Relaxed structures from a DFT study of an adlayer of C2H5 on Al-terminated Al3Ta(110)

They can include metastable forms and reference structures, such as a clean host or a free molecule. Learned potentials proposed many of the starting structures, and made any amorphous part.

A slab (Al66C14H35Ta18), relaxed in rev-vdW-DF2 with the first 48 atoms held:
133
Lattice="10.8783 0 0 -2.7196 12.8247 0 0 0 27.5" pbc="T T F"
Al 1.36 2.138 6
Al 4.079 2.138 6
Al 6.799 2.138 6
Al 9.518 2.138 6
Al -1.36 6.412 6
Al 1.36 6.412 6
Al 4.079 6.412 6
Al 6.799 6.412 6
Al -1.36 10.687 6
Al 1.36 10.687 6
Al 4.079 10.687 6
Al 6.799 10.687 6
Al 0 0 7.36
Ta 2.72 0 7.36
Al 5.439 0 7.36
Ta 8.159 0 7.36
Ta 0 4.275 7.36
Al 2.72 4.275 7.36
Ta 5.439 4.275 7.36
Al 8.159 4.275 7.36
Al 0 8.55 7.36
Ta 2.72 8.55 7.36
Al 5.439 8.55 7.36
Ta 8.159 8.55 7.36
Al 1.36 2.138 8.72
Al 4.079 2.138 8.72
Al 6.799 2.138 8.72
Al 9.518 2.138 8.72
Al -1.36 6.412 8.72
Al 1.36 6.412 8.72
Al 4.079 6.412 8.72
Al 6.799 6.412 8.72
Al -1.36 10.687 8.72
Al 1.36 10.687 8.72
Al 4.079 10.687 8.72
Al 6.799 10.687 8.72
Ta 0 0 10.079
Al 2.72 0 10.079
Ta 5.439 0 10.079
Al 8.159 0 10.079
Al 0 4.275 10.079
Ta 2.72 4.275 10.079
Al 5.439 4.275 10.079
Ta 8.159 4.275 10.079
Ta 0 8.55 10.079
Al 2.72 8.55 10.079
Ta 5.439 8.55 10.079
Al 8.159 8.55 10.079
Al 1.341 2.142 11.336
Al -1.349 6.403 11.363
Al 4.099 6.414 11.37
Al -1.358 10.684 11.359
Al 4.09 10.691 11.37
Al 6.779 2.137 11.465
Al 9.509 2.127 11.479
Al 4.05 2.151 11.467
Al 1.374 6.419 11.488
Al 6.815 6.4 11.5
Al 1.372 10.7 11.492
Al 6.795 10.677 11.492
Ta 2.663 0.005 12.723
Ta -0.002 4.273 12.747
Ta 5.413 4.281 12.728
Ta 8.222 8.536 12.746
Ta 2.784 8.559 12.737
Ta 5.402 12.816 12.728
Al 8.142 4.208 13.04
Al 2.703 4.32 12.984
Al 0.074 8.56 12.993
Al 5.516 8.556 13.031
Al 8.102 12.778 12.964
Al 5.386 0.064 13.053
Al 1.323 2.135 13.912
Al -1.327 6.4 13.95
Al -1.357 10.682 13.942
Al 4.123 6.409 13.959
Al 4.084 10.712 13.951
Al 9.514 2.009 14.304
Al 4.006 2.176 14.264
Al 6.758 2.178 14.293
Al 6.829 6.401 14.348
Al 1.365 10.677 14.343
Al 1.399 6.497 14.352
Al 6.804 10.689 14.362
H 0.162 1.132 16.231
C 10.16 1.806 16.231
C 3.403 2.353 16.211
C 6.806 2.155 16.325
H 2.747 4.423 16.252
H 2.394 1.919 16.351
H 0.383 3.687 16.434
C 6.962 6.239 16.358
C 1.342 6.73 16.362
C 6.767 10.608 16.38
C 1.194 10.674 16.358
H 7.541 0.103 16.532
H 0.521 7.453 16.535
H 2.97 8.189 16.523
H 7.72 2.681 16.645
H 6.811 5.169 16.587
H 5.352 8.956 16.649
H -0.978 10.81 16.632
H -0.162 12.382 16.623
H 5.791 0.255 16.695
H 5.972 2.776 16.686
H 4.444 4.215 16.701
H 9.133 6.192 16.667
H 1.25 9.618 16.668
H 7.646 10.027 16.707
H 4.589 10.555 16.684
H 9.379 1.238 16.764
H 4.072 1.664 16.759
C 3.444 3.761 16.789
H 1.018 5.792 16.842
H 6.083 6.764 16.777
H 8.428 7.817 16.774
H 2.104 11.152 16.764
H 6.917 11.636 16.755
C 6.746 0.754 16.931
H 3.462 6.529 16.895
C -0.055 11.334 16.946
C -0.391 3.108 16.964
H 9.606 3.767 17.039
C 8.245 6.756 17.012
C 2.635 7.253 16.997
C 5.497 9.996 16.98
H 3.157 3.787 17.855
H 6.846 0.766 18.03
H -0.028 2.928 17.991
H -0.056 11.323 18.05
H 8.227 6.66 18.112
H 2.518 7.453 18.077
H 5.513 9.992 18.083

A slab (Al66C14H35Ta18), relaxed in rev-vdW-DF2 with the first 48 atoms held:
133
Lattice="10.8783 0 0 -2.7196 12.8247 0 0 0 27.5" pbc="T T F"
Al 1.36 2.138 6
Al 4.079 2.138 6
Al 6.799 2.138 6
Al 9.518 2.138 6
Al -1.36 6.412 6
Al 1.36 6.412 6
Al 4.079 6.412 6
Al 6.799 6.412 6
Al -1.36 10.687 6
Al 1.36 10.687 6
Al 4.079 10.687 6
Al 6.799 10.687 6
Al 0 0 7.36
Ta 2.72 0 7.36
Al 5.439 0 7.36
Ta 8.159 0 7.36
Ta 0 4.275 7.36
Al 2.72 4.275 7.36
Ta 5.439 4.275 7.36
Al 8.159 4.275 7.36
Al 0 8.55 7.36
Ta 2.72 8.55 7.36
Al 5.439 8.55 7.36
Ta 8.159 8.55 7.36
Al 1.36 2.138 8.72
Al 4.079 2.138 8.72
Al 6.799 2.138 8.72
Al 9.518 2.138 8.72
Al -1.36 6.412 8.72
Al 1.36 6.412 8.72
Al 4.079 6.412 8.72
Al 6.799 6.412 8.72
Al -1.36 10.687 8.72
Al 1.36 10.687 8.72
Al 4.079 10.687 8.72
Al 6.799 10.687 8.72
Ta 0 0 10.079
Al 2.72 0 10.079
Ta 5.439 0 10.079
Al 8.159 0 10.079
Al 0 4.275 10.079
Ta 2.72 4.275 10.079
Al 5.439 4.275 10.079
Ta 8.159 4.275 10.079
Ta 0 8.55 10.079
Al 2.72 8.55 10.079
Ta 5.439 8.55 10.079
Al 8.159 8.55 10.079
Al 1.34 2.142 11.336
Al -1.35 6.404 11.363
Al 4.098 6.414 11.371
Al -1.359 10.684 11.358
Al 4.09 10.692 11.37
Al 6.778 2.138 11.465
Al 9.508 2.127 11.478
Al 4.049 2.151 11.467
Al 1.373 6.419 11.489
Al 6.813 6.4 11.5
Al 1.372 10.701 11.491
Al 6.795 10.677 11.491
Ta 2.661 0.004 12.721
Ta -0.003 4.274 12.747
Ta 5.411 4.28 12.729
Ta 8.221 8.536 12.745
Ta 2.783 8.561 12.738
Ta 5.402 12.817 12.728
Al 5.385 0.065 13.048
Al 8.14 4.208 13.038
Al 2.702 4.317 12.989
Al 0.072 8.561 12.995
Al 5.514 8.556 13.031
Al 8.101 12.778 12.963
Al 1.322 2.134 13.91
Al -1.33 6.4 13.949
Al -1.359 10.683 13.941
Al 4.119 6.407 13.958
Al 4.086 10.714 13.952
Al 9.513 2.012 14.302
Al 4.003 2.167 14.268
Al 6.756 2.178 14.293
Al 6.825 6.399 14.347
Al 1.37 10.673 14.342
Al 1.397 6.493 14.351
Al 6.806 10.686 14.361
H 0.178 1.175 16.236
C 10.167 1.838 16.23
C 3.407 2.314 16.219
C 6.824 2.17 16.325
H 2.701 4.371 16.285
H 2.414 1.847 16.359
H 0.374 3.73 16.406
C 6.939 6.241 16.358
C 1.323 6.76 16.357
C 6.767 10.633 16.38
C 1.193 10.787 16.354
H 7.613 0.137 16.535
H 0.52 7.508 16.503
H 2.995 8.168 16.491
H -0.927 11.321 16.537
H 7.726 2.727 16.627
H 6.815 5.167 16.585
H 1.55 11.796 16.623
H 5.869 0.249 16.743
H 5.978 2.77 16.69
H 4.405 4.196 16.723
H 9.108 6.26 16.687
H 5.361 8.975 16.665
H -0.609 9.574 16.69
H 7.65 10.066 16.72
H 4.587 10.571 16.678
H 6.906 11.668 16.739
H 9.397 1.269 16.774
H 4.1 1.641 16.758
C 3.416 3.719 16.811
H 6.042 6.741 16.767
H 8.352 7.86 16.789
H 1.902 10.073 16.806
C 6.815 0.775 16.947
C -0.397 3.154 16.943
H 0.97 5.84 16.85
H 3.421 6.512 16.949
C -0.209 10.574 16.929
H 9.595 3.807 17.006
C 8.2 6.794 17.025
C 2.618 7.266 16.999
C 5.498 10.021 16.983
H 3.135 3.728 17.879
H 6.942 0.803 18.044
H -0.034 2.994 17.973
H -0.235 10.675 18.028
H 8.175 6.697 18.124
H 2.483 7.519 18.065
H 5.511 10.03 18.087

A slab (Al66C14H35Ta18), relaxed in rev-vdW-DF2 with the first 48 atoms held:
133
Lattice="10.8783 0 0 -2.7196 12.8247 0 0 0 27.5" pbc="T T F"
Al 1.36 2.138 6
Al 4.079 2.138 6
Al 6.799 2.138 6
Al 9.518 2.138 6
Al -1.36 6.412 6
Al 1.36 6.412 6
Al 4.079 6.412 6
Al 6.799 6.412 6
Al -1.36 10.687 6
Al 1.36 10.687 6
Al 4.079 10.687 6
Al 6.799 10.687 6
Al 0 0 7.36
Ta 2.72 0 7.36
Al 5.439 0 7.36
Ta 8.159 0 7.36
Ta 0 4.275 7.36
Al 2.72 4.275 7.36
Ta 5.439 4.275 7.36
Al 8.159 4.275 7.36
Al 0 8.55 7.36
Ta 2.72 8.55 7.36
Al 5.439 8.55 7.36
Ta 8.159 8.55 7.36
Al 1.36 2.138 8.72
Al 4.079 2.138 8.72
Al 6.799 2.138 8.72
Al 9.518 2.138 8.72
Al -1.36 6.412 8.72
Al 1.36 6.412 8.72
Al 4.079 6.412 8.72
Al 6.799 6.412 8.72
Al -1.36 10.687 8.72
Al 1.36 10.687 8.72
Al 4.079 10.687 8.72
Al 6.799 10.687 8.72
Ta 0 0 10.079
Al 2.72 0 10.079
Ta 5.439 0 10.079
Al 8.159 0 10.079
Al 0 4.275 10.079
Ta 2.72 4.275 10.079
Al 5.439 4.275 10.079
Ta 8.159 4.275 10.079
Ta 0 8.55 10.079
Al 2.72 8.55 10.079
Ta 5.439 8.55 10.079
Al 8.159 8.55 10.079
Al 1.34 2.142 11.336
Al -1.35 6.404 11.363
Al 4.098 6.413 11.371
Al -1.359 10.684 11.358
Al 4.09 10.692 11.37
Al 6.778 2.137 11.465
Al 9.508 2.127 11.478
Al 4.049 2.151 11.467
Al 1.373 6.419 11.489
Al 6.813 6.4 11.5
Al 1.372 10.701 11.491
Al 6.795 10.677 11.491
Ta 2.661 0.004 12.721
Ta -0.003 4.273 12.747
Ta 5.411 4.279 12.729
Ta 8.22 8.536 12.745
Ta 2.783 8.56 12.738
Ta 5.402 12.816 12.728
Al 5.385 0.065 13.048
Al 8.14 4.208 13.038
Al 2.702 4.316 12.988
Al 0.072 8.561 12.996
Al 5.514 8.556 13.031
Al 8.101 12.778 12.963
Al 1.322 2.133 13.911
Al -1.331 6.399 13.949
Al -1.359 10.682 13.941
Al 4.119 6.407 13.958
Al 4.086 10.714 13.951
Al 9.513 2.011 14.303
Al 4.003 2.167 14.269
Al 6.756 2.177 14.294
Al 6.825 6.399 14.347
Al 1.37 10.674 14.342
Al 1.396 6.492 14.35
Al 6.806 10.685 14.361
H 0.177 1.166 16.234
C 10.168 1.831 16.229
C 3.408 2.316 16.22
C 6.824 2.164 16.326
H 2.708 4.375 16.284
H 2.413 1.852 16.359
H 0.379 3.721 16.41
C 6.939 6.235 16.358
C 1.32 6.753 16.357
C 6.764 10.625 16.38
C 1.189 10.794 16.354
H 7.613 0.132 16.535
H 0.51 7.493 16.505
H 2.979 8.175 16.493
H -0.943 11.281 16.534
H 7.726 2.719 16.63
H 6.812 5.16 16.581
H 1.521 11.814 16.617
H 5.868 0.241 16.734
H 5.977 2.764 16.692
H 4.411 4.195 16.723
H 9.108 6.247 16.685
H 5.355 8.968 16.655
H -0.587 9.542 16.691
H 7.646 10.055 16.718
H 4.585 10.566 16.677
H 6.905 11.659 16.744
H 9.396 1.263 16.773
H 4.098 1.641 16.759
C 3.421 3.721 16.811
H 0.976 5.829 16.848
H 6.043 6.736 16.769
H 8.355 7.849 16.795
H 1.915 10.101 16.812
C 6.812 0.768 16.944
C -0.393 3.144 16.946
H 3.42 6.522 16.949
C -0.209 10.551 16.929
H 9.6 3.798 17.011
C 8.201 6.782 17.026
C 2.61 7.269 17
C 5.495 10.012 16.978
H 3.139 3.731 17.879
H 6.934 0.793 18.042
H -0.03 2.98 17.975
H -0.237 10.654 18.027
H 8.177 6.68 18.125
H 2.473 7.519 18.067
H 5.507 10.015 18.082

A slab (Al66C16H40Ta18), relaxed in rev-vdW-DF2 with the first 48 atoms held:
140
Lattice="10.8783 0 0 -2.7196 12.8247 0 0 0 27.5" pbc="T T F"
Al 1.36 2.138 6
Al 4.079 2.138 6
Al 6.799 2.138 6
Al 9.518 2.138 6
Al -1.36 6.412 6
Al 1.36 6.412 6
Al 4.079 6.412 6
Al 6.799 6.412 6
Al -1.36 10.687 6
Al 1.36 10.687 6
Al 4.079 10.687 6
Al 6.799 10.687 6
Al 0 0 7.36
Ta 2.72 0 7.36
Al 5.439 0 7.36
Ta 8.159 0 7.36
Ta 0 4.275 7.36
Al 2.72 4.275 7.36
Ta 5.439 4.275 7.36
Al 8.159 4.275 7.36
Al 0 8.55 7.36
Ta 2.72 8.55 7.36
Al 5.439 8.55 7.36
Ta 8.159 8.55 7.36
Al 1.36 2.138 8.72
Al 4.079 2.138 8.72
Al 6.799 2.138 8.72
Al 9.518 2.138 8.72
Al -1.36 6.412 8.72
Al 1.36 6.412 8.72
Al 4.079 6.412 8.72
Al 6.799 6.412 8.72
Al -1.36 10.687 8.72
Al 1.36 10.687 8.72
Al 4.079 10.687 8.72
Al 6.799 10.687 8.72
Ta 0 0 10.079
Al 2.72 0 10.079
Ta 5.439 0 10.079
Al 8.159 0 10.079
Al 0 4.275 10.079
Ta 2.72 4.275 10.079
Al 5.439 4.275 10.079
Ta 8.159 4.275 10.079
Ta 0 8.55 10.079
Al 2.72 8.55 10.079
Ta 5.439 8.55 10.079
Al 8.159 8.55 10.079
Al 1.377 2.139 11.339
Al 6.778 10.684 11.334
Al 1.366 6.417 11.367
Al 6.788 6.405 11.362
Al 6.809 2.126 11.464
Al 9.546 2.126 11.464
Al 4.081 2.15 11.479
Al -1.361 6.414 11.496
Al 4.077 6.412 11.486
Al -1.384 10.695 11.473
Al 1.351 10.702 11.465
Al 4.075 10.677 11.479
Ta 2.698 0.027 12.727
Ta 0.052 4.274 12.743
Ta 5.476 4.281 12.73
Ta 2.677 8.542 12.731
Ta 8.098 8.552 12.723
Ta 5.461 12.798 12.724
Al -2.718 12.818 12.924
Al 2.772 4.327 12.963
Al 5.38 8.501 12.963
Al 8.207 4.221 13.055
Al -0.062 8.635 13.057
Al 2.723 12.823 13.059
Al 1.393 2.136 13.911
Al 6.783 6.386 13.944
Al 6.779 10.687 13.901
Al 1.337 6.451 13.954
Al 6.83 2.089 14.256
Al 9.579 2.114 14.267
Al 4.078 2.2 14.297
Al 9.497 6.452 14.334
Al 4.096 10.585 14.305
Al 1.343 10.724 14.252
Al -1.406 10.775 14.331
Al 4.067 6.401 14.368
H 0.34 1.103 15.986
C 10.311 1.724 16.136
H 2.604 3.279 16.09
H 5.554 9.46 16.129
C 3.501 2.64 16.199
C 4.74 10.207 16.207
H 7.704 10.301 16.163
C -2.083 10.488 16.248
C 6.829 2.119 16.288
C 1.479 10.925 16.265
C 3.952 6.429 16.387
C 9.396 6.542 16.355
H -1.683 9.469 16.406
H 0.345 3.679 16.54
H 7.907 4.002 16.517
H 6.156 4.184 16.515
H 2.424 11.443 16.498
H 0.689 11.645 16.518
H 9.6 1.034 16.62
H 7.649 1.473 16.63
H 5.902 1.642 16.642
H 4.27 3.312 16.615
H 1.78 6.765 16.55
H 7.697 7.911 16.606
H 5.992 11.969 16.56
H 2.434 0.815 16.748
H -1.143 5.569 16.745
H 7.257 6.199 16.719
H -0.706 7.269 16.658
H 4.314 7.434 16.673
H 3.918 9.67 16.704
H 4.691 5.717 16.788
H 2.07 8.88 16.765
C 6.972 3.527 16.854
H 2.289 5.107 16.917
C 2.582 6.161 17.017
C 8.045 6.931 16.966
H 0.348 9.194 16.971
C -0.239 2.899 17.058
C 1.346 9.644 17.083
C 5.192 11.395 17.056
C 3.193 1.497 17.162
H 4.368 12.102 17.24
H 4.082 0.886 17.379
H 9.726 3.38 17.435
H -2.262 12.36 17.379
C -1.856 11.345 17.493
H -0.793 11.439 17.75
H 0.346 2.577 17.936
H 6.974 3.543 17.959
H 5.578 11.078 18.04
H 2.809 1.867 18.128
H 2.558 6.407 18.093
H 8.086 6.982 18.069
H 1.505 9.819 18.162
H 8.518 10.895 18.366

A slab (Al66C16H40Ta18), relaxed in rev-vdW-DF2 with the first 48 atoms held:
140
Lattice="10.8783 0 0 -2.7196 12.8247 0 0 0 27.5" pbc="T T F"
Al 1.36 2.138 6
Al 4.079 2.138 6
Al 6.799 2.138 6
Al 9.518 2.138 6
Al -1.36 6.412 6
Al 1.36 6.412 6
Al 4.079 6.412 6
Al 6.799 6.412 6
Al -1.36 10.687 6
Al 1.36 10.687 6
Al 4.079 10.687 6
Al 6.799 10.687 6
Al 0 0 7.36
Ta 2.72 0 7.36
Al 5.439 0 7.36
Ta 8.159 0 7.36
Ta 0 4.275 7.36
Al 2.72 4.275 7.36
Ta 5.439 4.275 7.36
Al 8.159 4.275 7.36
Al 0 8.55 7.36
Ta 2.72 8.55 7.36
Al 5.439 8.55 7.36
Ta 8.159 8.55 7.36
Al 1.36 2.138 8.72
Al 4.079 2.138 8.72
Al 6.799 2.138 8.72
Al 9.518 2.138 8.72
Al -1.36 6.412 8.72
Al 1.36 6.412 8.72
Al 4.079 6.412 8.72
Al 6.799 6.412 8.72
Al -1.36 10.687 8.72
Al 1.36 10.687 8.72
Al 4.079 10.687 8.72
Al 6.799 10.687 8.72
Ta 0 0 10.079
Al 2.72 0 10.079
Ta 5.439 0 10.079
Al 8.159 0 10.079
Al 0 4.275 10.079
Ta 2.72 4.275 10.079
Al 5.439 4.275 10.079
Ta 8.159 4.275 10.079
Ta 0 8.55 10.079
Al 2.72 8.55 10.079
Ta 5.439 8.55 10.079
Al 8.159 8.55 10.079
Al 1.347 10.691 11.343
Al 9.526 2.141 11.373
Al 6.824 2.151 11.403
Al 1.351 6.409 11.367
Al 6.796 6.42 11.367
Al 6.797 10.681 11.448
Al 1.361 2.119 11.488
Al 4.1 2.139 11.472
Al -1.358 6.414 11.484
Al 4.074 6.418 11.504
Al -1.35 10.667 11.486
Al 4.052 10.705 11.454
Ta 0.012 4.268 12.738
Ta 5.483 4.28 12.748
Ta 8.122 8.529 12.726
Ta 2.662 8.566 12.741
Ta 0.029 12.803 12.727
Ta 5.454 12.809 12.709
Al 5.468 0.052 12.938
Al 8.195 4.364 12.944
Al -0.057 8.523 12.969
Al 5.386 8.599 12.996
Al 2.755 4.19 13.098
Al -2.703 12.75 13.065
Al 1.362 6.387 13.95
Al 1.327 10.703 13.909
Al 9.502 2.164 13.997
Al 6.787 6.435 13.959
Al 6.872 2.186 14.066
Al 6.785 10.66 14.233
Al 1.349 2.068 14.3
Al 4.138 2.088 14.309
Al 4.08 6.417 14.338
Al -1.339 10.632 14.33
Al 4.019 10.736 14.275
Al -1.367 6.468 14.366
C 8.076 2.205 15.828
H 9.111 1.829 16.023
H 2.609 12.066 15.976
C 3.421 11.334 16.137
H 7.503 1.338 16.215
H 8.383 4.318 16.202
H -0.087 9.456 16.207
C 6.553 10.37 16.232
C 4.484 1.907 16.309
C 0.989 1.954 16.299
C 4.24 6.807 16.32
C -0.84 10.266 16.272
H 0.256 1.139 16.445
C -1.219 6.594 16.381
H 4.638 7.837 16.353
H 5.552 9.957 16.427
H 5.514 1.557 16.489
H -0.436 3.601 16.493
H -0.465 7.387 16.543
H 7.246 9.547 16.459
H 4.258 11.929 16.538
C 7.842 3.47 16.645
H 4.742 4.06 16.616
H 0.585 11.887 16.627
H 3.845 1.092 16.684
H 6.778 3.739 16.658
H 2.142 7.327 16.683
H 1.908 1.597 16.786
H 1.215 4.067 16.823
H -0.755 5.671 16.762
H 5.019 6.167 16.767
H 7.899 7.832 16.779
H 2.161 9.653 16.764
H -1.706 9.806 16.772
H 6.184 12.425 16.901
C 0.496 3.244 16.951
H 7.866 11.912 17.04
C 4.23 3.203 17.08
H 3.162 3.453 17.098
H 7.645 6.123 17.126
C 2.944 6.712 17.128
C -0.284 11.414 17.111
C 6.828 11.566 17.14
H 2.572 5.678 17.175
C 8.392 6.932 17.171
C 2.979 10.281 17.153
H -1.024 12.211 17.266
H 3.797 9.599 17.426
H 8.182 3.364 17.689
H 0.316 3.129 18.035
H 4.569 3.14 18.129
H 2.618 10.746 18.087
H 0.044 11.072 18.108
H 3.072 7.059 18.168
H 8.604 7.114 18.239
H 6.665 11.322 18.205

A slab (Al66C16H40Ta18), relaxed in rev-vdW-DF2 with the first 48 atoms held:
140
Lattice="10.8783 0 0 -2.7196 12.8247 0 0 0 27.5" pbc="T T F"
Al 1.36 2.138 6
Al 4.079 2.138 6
Al 6.799 2.138 6
Al 9.518 2.138 6
Al -1.36 6.412 6
Al 1.36 6.412 6
Al 4.079 6.412 6
Al 6.799 6.412 6
Al -1.36 10.687 6
Al 1.36 10.687 6
Al 4.079 10.687 6
Al 6.799 10.687 6
Al 0 0 7.36
Ta 2.72 0 7.36
Al 5.439 0 7.36
Ta 8.159 0 7.36
Ta 0 4.275 7.36
Al 2.72 4.275 7.36
Ta 5.439 4.275 7.36
Al 8.159 4.275 7.36
Al 0 8.55 7.36
Ta 2.72 8.55 7.36
Al 5.439 8.55 7.36
Ta 8.159 8.55 7.36
Al 1.36 2.138 8.72
Al 4.079 2.138 8.72
Al 6.799 2.138 8.72
Al 9.518 2.138 8.72
Al -1.36 6.412 8.72
Al 1.36 6.412 8.72
Al 4.079 6.412 8.72
Al 6.799 6.412 8.72
Al -1.36 10.687 8.72
Al 1.36 10.687 8.72
Al 4.079 10.687 8.72
Al 6.799 10.687 8.72
Ta 0 0 10.079
Al 2.72 0 10.079
Ta 5.439 0 10.079
Al 8.159 0 10.079
Al 0 4.275 10.079
Ta 2.72 4.275 10.079
Al 5.439 4.275 10.079
Ta 8.159 4.275 10.079
Ta 0 8.55 10.079
Al 2.72 8.55 10.079
Ta 5.439 8.55 10.079
Al 8.159 8.55 10.079
Al 1.343 10.691 11.333
Al 9.524 2.14 11.372
Al 6.823 2.15 11.416
Al 1.351 6.404 11.362
Al 6.793 6.42 11.364
Al 1.359 2.123 11.486
Al 4.103 2.141 11.472
Al 4.076 6.419 11.499
Al 9.517 6.412 11.479
Al -1.355 10.672 11.477
Al 4.05 10.7 11.459
Al 6.798 10.686 11.456
Ta 0.004 4.268 12.737
Ta 5.478 4.289 12.741
Ta 8.123 8.531 12.722
Ta 2.654 8.551 12.714
Ta 0.026 12.811 12.736
Ta 5.448 12.804 12.729
Al 8.187 4.363 12.941
Al -0.055 8.513 12.948
Al 5.47 0.039 13.003
Al 5.383 8.613 12.991
Al 2.75 4.2 13.081
Al -2.703 12.753 13.067
Al 1.355 6.386 13.945
Al 1.325 10.699 13.89
Al 9.488 2.158 13.997
Al 6.776 6.437 13.952
Al 6.859 2.2 14.086
Al 1.343 2.083 14.306
Al 4.128 2.111 14.309
Al 4.072 6.444 14.341
Al -1.371 6.476 14.349
Al -1.338 10.587 14.294
Al 4.019 10.685 14.299
Al 6.793 10.668 14.264
C 8.03 2.303 15.852
H 9.072 1.942 16.041
H 8.304 4.439 16.137
H 0.405 9.97 16.168
C -0.642 10.337 16.202
H 7.475 1.448 16.284
C 0.97 2.1 16.308
C 4.425 2.098 16.322
H -0.475 3.742 16.34
C 4.229 6.939 16.305
H 4.652 7.959 16.275
H 2.746 9.65 16.254
C 3.428 10.518 16.251
C 6.814 10.559 16.295
H 1.912 12.102 16.321
H 4.722 4.256 16.438
C -1.263 6.692 16.359
H 0.251 1.285 16.5
H 5.456 1.783 16.546
H -0.476 7.457 16.502
H 6.149 9.713 16.542
C 7.801 3.594 16.628
H 2.139 7.531 16.622
H 7.891 8.027 16.588
H 7.809 10.24 16.627
H -0.249 12.452 16.577
H 6.733 3.84 16.676
H 1.155 4.246 16.708
H -1.202 9.502 16.654
H 5.44 12.222 16.651
H 3.791 1.319 16.772
H 1.881 1.797 16.843
H -0.864 5.774 16.816
H 4.988 6.31 16.8
H 4.3 10.201 16.842
C 0.44 3.422 16.857
C 4.154 3.463 16.947
H 3.096 3.741 16.866
C 2.754 11.714 16.915
H 7.138 12.63 16.888
H 7.552 6.351 17.025
C 6.395 11.83 17.027
H 3.451 12.555 17.049
C 2.93 6.939 17.116
C 8.327 7.135 17.06
C -0.717 11.589 17.076
H 2.534 5.921 17.252
H -1.756 11.872 17.288
H 8.186 3.533 17.661
H 0.217 3.371 17.938
H 2.355 11.463 17.913
H 4.422 3.498 18.019
H -0.209 11.45 18.045
H 3.07 7.37 18.123
H 8.491 7.372 18.126
H 6.286 11.674 18.115

A slab (Al66C16H40Ta18), relaxed in rev-vdW-DF2 with the first 48 atoms held:
140
Lattice="10.8783 0 0 -2.7196 12.8247 0 0 0 27.5" pbc="T T F"
Al 1.36 2.138 6
Al 4.079 2.138 6
Al 6.799 2.138 6
Al 9.518 2.138 6
Al -1.36 6.412 6
Al 1.36 6.412 6
Al 4.079 6.412 6
Al 6.799 6.412 6
Al -1.36 10.687 6
Al 1.36 10.687 6
Al 4.079 10.687 6
Al 6.799 10.687 6
Al 0 0 7.36
Ta 2.72 0 7.36
Al 5.439 0 7.36
Ta 8.159 0 7.36
Ta 0 4.275 7.36
Al 2.72 4.275 7.36
Ta 5.439 4.275 7.36
Al 8.159 4.275 7.36
Al 0 8.55 7.36
Ta 2.72 8.55 7.36
Al 5.439 8.55 7.36
Ta 8.159 8.55 7.36
Al 1.36 2.138 8.72
Al 4.079 2.138 8.72
Al 6.799 2.138 8.72
Al 9.518 2.138 8.72
Al -1.36 6.412 8.72
Al 1.36 6.412 8.72
Al 4.079 6.412 8.72
Al 6.799 6.412 8.72
Al -1.36 10.687 8.72
Al 1.36 10.687 8.72
Al 4.079 10.687 8.72
Al 6.799 10.687 8.72
Ta 0 0 10.079
Al 2.72 0 10.079
Ta 5.439 0 10.079
Al 8.159 0 10.079
Al 0 4.275 10.079
Ta 2.72 4.275 10.079
Al 5.439 4.275 10.079
Ta 8.159 4.275 10.079
Ta 0 8.55 10.079
Al 2.72 8.55 10.079
Ta 5.439 8.55 10.079
Al 8.159 8.55 10.079
Al 1.38 2.141 11.34
Al 6.779 10.683 11.341
Al 1.366 6.419 11.364
Al 6.793 6.405 11.369
Al 6.806 2.116 11.464
Al 9.544 2.123 11.476
Al 4.083 2.15 11.472
Al -1.359 6.415 11.499
Al 4.08 6.411 11.481
Al -1.388 10.705 11.473
Al 1.354 10.707 11.462
Al 4.077 10.671 11.477
Ta 2.702 0.037 12.726
Ta 0.055 4.27 12.739
Ta 5.48 4.275 12.733
Ta 2.679 8.543 12.733
Ta 8.102 8.557 12.737
Ta 5.457 12.785 12.727
Al 2.774 4.324 12.946
Al 8.157 12.821 12.931
Al 5.383 8.493 12.957
Al 2.72 12.819 13.02
Al 8.211 4.21 13.081
Al -0.051 8.612 13.056
Al 1.376 2.136 13.915
Al 1.359 6.443 13.948
Al 6.772 10.682 13.915
Al 6.808 6.383 13.954
Al 6.815 2.096 14.244
Al 1.345 10.71 14.237
Al 9.568 2.113 14.303
Al 4.064 2.212 14.298
Al -1.352 6.411 14.322
Al 4.091 10.598 14.31
Al -1.423 10.683 14.304
Al 4.086 6.393 14.361
H 2.555 3.459 15.962
C 3.385 2.75 16.149
H 5.504 9.358 16.052
H 8.153 11.927 16.11
C 6.525 1.711 16.221
C 4.683 10.088 16.193
C -1.961 11.137 16.222
C 1.53 11.16 16.211
H -0.005 1.124 16.297
H 5.538 1.238 16.349
C 10.059 1.868 16.263
C -1.277 6.632 16.327
H 0.82 11.992 16.331
H 7.25 0.913 16.439
C 4.059 6.381 16.38
H 2.521 11.6 16.401
H 0.442 3.646 16.494
H -0.871 7.649 16.472
H 4.19 3.383 16.556
H 3.849 9.486 16.589
H 7.564 9.461 16.642
H 4.671 5.526 16.712
H -0.524 5.94 16.736
H 2.023 7.149 16.678
H 7.499 7.161 16.665
H 4.607 7.287 16.696
H -1.102 11.637 16.698
H 2.168 1.041 16.794
H 9.208 1.385 16.772
H 6.174 3.792 16.839
H 2.162 5.388 16.846
H 5.909 11.798 16.817
C -0.393 3.136 17.003
H 7.871 5.453 16.967
C 2.68 6.34 17.044
H 0.269 9.559 17.008
H 9.669 3.868 17.062
C 8.269 6.475 17.063
C 8.376 10.029 17.124
C 2.948 1.716 17.184
C 6.694 2.884 17.185
H 1.995 9.246 17.166
C 1.237 10.041 17.207
C 5.103 11.152 17.205
H 7.753 3.152 17.297
H -1.728 9.299 17.393
H 3.786 1.082 17.512
H 4.266 11.813 17.477
H -0.068 2.92 18.036
H 2.535 2.2 18.086
H 2.736 6.45 18.142
H 8.356 6.691 18.142
H 7.975 10.439 18.067
H 5.472 10.699 18.14
H 6.308 2.651 18.193
H 1.209 10.413 18.247
